Relaxed structures: Fm-3m Al(100) on Cmcm Ta3N5(023)

9 cells of Al(100) on 1 of Ta3N5(023), with [001] along [100]; the film is strained by +3.2% and −2.6% in the plane and +0.0% along its normal. The learned potential PET-MAD placed the film on the substrate, for up to three pairs of terminations. DFT then relaxed up to 6 Å on each side of the interface, with the rest of the substrate held and the rest of the film rigid, and the same atoms of each slab alone.

The strained slab of Fm-3m Al(100) alone (Al54), relaxed in r2SCAN+rVV10:
54
Lattice="3.874 0 0 1.937 18.4787 0 0 0 24" pbc="T T F"
Al 3.881 0.175 6.953
Al 1.944 2.228 6.953
Al 3.881 4.282 6.953
Al 1.944 6.335 6.953
Al 3.881 8.388 6.953
Al 1.944 10.441 6.953
Al 3.881 12.495 6.953
Al 1.944 14.548 6.953
Al 3.881 16.601 6.953
Al 1.944 0.175 8.957
Al 3.881 2.228 8.957
Al 1.944 4.282 8.957
Al 3.881 6.335 8.957
Al 1.944 8.388 8.957
Al 3.881 10.441 8.957
Al 1.944 12.494 8.957
Al 3.881 14.547 8.957
Al 1.944 16.601 8.957
Al 3.881 0.175 10.975
Al 1.944 2.228 10.975
Al 3.881 4.281 10.975
Al 1.944 6.334 10.975
Al 3.881 8.387 10.975
Al 1.944 10.441 10.975
Al 3.881 12.494 10.975
Al 1.944 14.547 10.975
Al 3.881 16.6 10.975
Al 1.943 0.174 13.009
Al 3.88 2.228 13.009
Al 1.943 4.281 13.009
Al 3.88 6.334 13.009
Al 1.943 8.387 13.009
Al 3.88 10.44 13.009
Al 1.943 12.493 13.009
Al 3.88 14.547 13.009
Al 1.943 16.6 13.009
Al 3.882 0.173 15.017
Al 1.945 2.227 15.017
Al 3.882 4.28 15.017
Al 1.945 6.333 15.017
Al 3.882 8.386 15.017
Al 1.945 10.439 15.017
Al 3.882 12.493 15.017
Al 1.945 14.546 15.017
Al 3.882 16.599 15.017
Al 1.945 0.174 17.048
Al 3.882 2.228 17.048
Al 1.945 4.281 17.048
Al 3.882 6.334 17.048
Al 1.945 8.387 17.048
Al 3.882 10.44 17.048
Al 1.945 12.493 17.048
Al 3.882 14.547 17.048
Al 1.945 16.6 17.048
